Relaxed crystal structures

SbO2H5Cl6 (C2/c), relaxed in r2SCAN+D4:
{"group": "C2/c", "cell": {"a": 11.887, "b": 6.892, "c": 13.322, "beta": 116.76}, "sites": [["Sb", "4c", 0.25, 0.25, 0], ["O", "8f", 0.0123, 0.2075, 0.1656], ["H", "4e", 0, 0.2174, 0.25], ["H", "8f", 0.0644, 0.1859, 0.4038], ["H", "8f", 0.0612, 0.31, 0.1537], ["Cl", "8f", 0.0289, 0.3031, 0.9039], ["Cl", "8f", 0.2141, 0.0536, 0.5696], ["Cl", "8f", 0.2572, 0.4138, 0.1614]]}

Cl2O (I41/amd), relaxed in r2SCAN+D4:
{"group": "I4_1/amd", "origin": 2, "cell": {"a": 7.603, "c": 9.015}, "sites": [["O", "8e", 0, 0.25, 0.0903], ["Cl", "16h", 0, 0.4382, 0.1957]]}

Cl2O (I41/amd), relaxed in r2SCAN:
{"group": "I4_1/amd", "origin": 2, "cell": {"a": 7.696, "c": 9.189}, "sites": [["O", "8e", 0, 0.25, 0.0901], ["Cl", "16h", 0, 0.4357, 0.1936]]}

(H3O)Cl2 (C2/m), relaxed in r2SCAN+D4:
{"group": "C2/m", "cell": {"a": 8.693, "b": 4.923, "c": 8.914, "beta": 76.81}, "sites": [["Cl", "4i", 0.0883, 0, 0.0571], ["Cl", "4i", 0.3061, 0, 0.2712], ["O", "4i", 0.6219, 0, 0.3434], ["H", "4i", 0.5212, 0, 0.3056], ["H", "8j", 0.6866, 0.1704, 0.3112]]}

(H3O)Cl3 (C2/m), relaxed in r2SCAN+D4:
{"group": "C2/m", "cell": {"a": 8.826, "b": 4.751, "c": 12.517, "beta": 88.62}, "sites": [["Cl", "4i", 0.8299, 0, 0.0951], ["Cl", "4i", 0.0167, 0, 0.184], ["Cl", "4i", 0.2675, 0, 0.3358], ["O", "4i", 0.5924, 0, 0.3922], ["H", "4i", 0.4867, 0, 0.3642], ["H", "8j", 0.6507, 0.175, 0.369]]}

HClO (P41), relaxed in r2SCAN+D4:
{"group": "P4_1", "cell": {"a": 5.535, "c": 7.7}, "sites": [["O", "4a", 0.1781, 0.1393, 0], ["H", "4a", 0.0601, 0.1454, 0.0985], ["Cl", "4a", 0.1479, 0.4154, 0.9016]]}

Cl2·H2O (P21), relaxed in r2SCAN+D4:
{"group": "P2_1", "cell": {"a": 6.702, "b": 4.257, "c": 6.266, "beta": 112.28}, "sites": [["O", "2a", 0.1142, 0, 0.103], ["Cl", "2a", 0.2418, 0.2525, 0.4866], ["Cl", "2a", 0.3615, 0.4715, 0.7996], ["H", "2a", 0.2531, 0.0043, 1.0889], ["H", "2a", 0.0329, 0.1847, 0.0166]]}

Cl2·2H2O (P21/c), relaxed in r2SCAN+D4:
{"group": "P2_1/c", "cell": {"a": 3.713, "b": 4.618, "c": 13.624, "beta": 121.81}, "sites": [["O", "4e", 0.085, 0.5423, 0.3145], ["Cl", "4e", 0.0101, 1.1551, 0.4483], ["H", "4e", 0.3875, 0.5519, 0.3685], ["H", "4e", -0.0437, 0.8726, 0.2342]]}

Cl2·2H2O (P21/c), relaxed in r2SCAN:
{"group": "P2_1/c", "cell": {"a": 3.849, "b": 4.611, "c": 13.939, "beta": 122.42}, "sites": [["O", "4e", 0.0932, 0.5233, 0.314], ["Cl", "4e", 0.0131, 0.1502, 0.4483], ["H", "4e", 0.3881, 0.5282, 0.3664], ["H", "4e", 0.9568, 0.8524, 0.2342]]}

Cl2·2H2O (Cm), relaxed in r2SCAN+D4:
{"group": "Cm", "cell": {"a": 7.515, "b": 4.301, "c": 7.596, "beta": 102.33}, "sites": [["O", "2a", 0.0244, 0, 0.06], ["O", "2a", 0.3235, 0, 0.9361], ["H", "2a", 0.2096, 0, 0.9841], ["H", "4b", 0.9491, 0.1833, 0.0155], ["H", "2a", 0.2839, 0, 0.8065], ["Cl", "2a", 0.9749, 0, 0.3667], ["Cl", "2a", 0.928, 0, 0.6223]]}

Cl2·2H2O (C2), relaxed in r2SCAN+D4:
{"group": "C2", "cell": {"a": 13.145, "b": 4.407, "c": 3.855, "beta": 93.86}, "sites": [["O", "4c", 0.2447, 0, 0.3104], ["H", "4c", 0.1862, 0.9806, 0.1475], ["H", "4c", 0.2487, 0.809, 0.4467], ["Cl", "4c", 0.0723, 0.4976, 0.9205]]}

(HClO)(Cl2) (P21), relaxed in r2SCAN+D4:
{"group": "P2_1", "cell": {"a": 8.101, "b": 4.126, "c": 7.754, "beta": 118.79}, "sites": [["O", "2a", 0.1097, 0, 0.0494], ["Cl", "2a", 0.2174, 0.1031, 0.9132], ["Cl", "2a", 0.2802, 0.1573, 0.4353], ["Cl", "2a", 0.4151, 0.3098, 0.7158], ["H", "2a", 0.0196, 0.1851, 0.0208]]}

(H5O2)(Cl2)Cl (P2/m), relaxed in r2SCAN+D4:
{"group": "P2/m", "cell": {"a": 5.32, "b": 4.74, "c": 5.866, "beta": 90.46}, "sites": [["O", "2m", 0.1206, 0, 0.1746], ["H", "1a", 0, 0, 0], ["H", "4o", 0.0874, 0.1667, 0.2691], ["Cl", "1f", 0, 0.5, 0.5], ["Cl", "2n", 0.3813, 0.5, 0.8621]]}

(H3O)Cl3·H2O (P21/m), relaxed in r2SCAN+D4:
{"group": "P2_1/m", "cell": {"a": 5.86, "b": 4.675, "c": 10.645, "beta": 97.35}, "sites": [["Cl", "2e", 0.4504, 0.25, 0.6385], ["Cl", "2e", 0.6553, 0.25, 0.9165], ["Cl", "2e", 0.8473, 0.25, 0.0863], ["O", "2e", 0.7789, 0.75, 0.6862], ["O", "2e", 0.1068, 0.75, 0.5668], ["H", "2e", 0.9241, 0.75, 0.63], ["H", "4f", 0.6791, 0.5783, 0.6701], ["H", "4f", 0.2054, 0.5831, 0.5892]]}

(Cl2O)(Cl2)2·H2O (P21), relaxed in r2SCAN+D4:
{"group": "P2_1", "cell": {"a": 17.412, "b": 3.996, "c": 6.083, "beta": 103.84}, "sites": [["O", "2a", 0.0475, -0.2325, 0.0786], ["H", "2a", 0.092, -0.2117, 1.0102], ["H", "2a", 0.0113, -0.0453, 0.0139], ["Cl", "2a", 0.0982, 0.0115, 0.4562], ["Cl", "2a", 0.1409, 0.2098, 0.7706], ["Cl", "2a", 0.2571, 0.5306, 0.1809], ["Cl", "2a", 0.3017, 0.7362, 0.4849], ["Cl", "2a", 0.3807, 0.2353, 0.8536], ["O", "2a", 0.4249, 0, 0.0843], ["Cl", "2a", 0.465, 0.2477, 0.3128]]}

(HClO)(Cl2) (P21/c), relaxed in r2SCAN+D4:
{"group": "P2_1/c", "cell": {"a": 7.608, "b": 4.101, "c": 16.18, "beta": 117.86}, "sites": [["O", "4e", 0.0527, 0.5314, 0.8055], ["Cl", "4e", 0.918, 0.6506, 0.8608], ["Cl", "4e", 0.4329, 0.7038, 0.8882], ["Cl", "4e", 0.7109, 0.8806, 0.9557], ["H", "4e", 0.023, 0.7119, 0.7589]]}
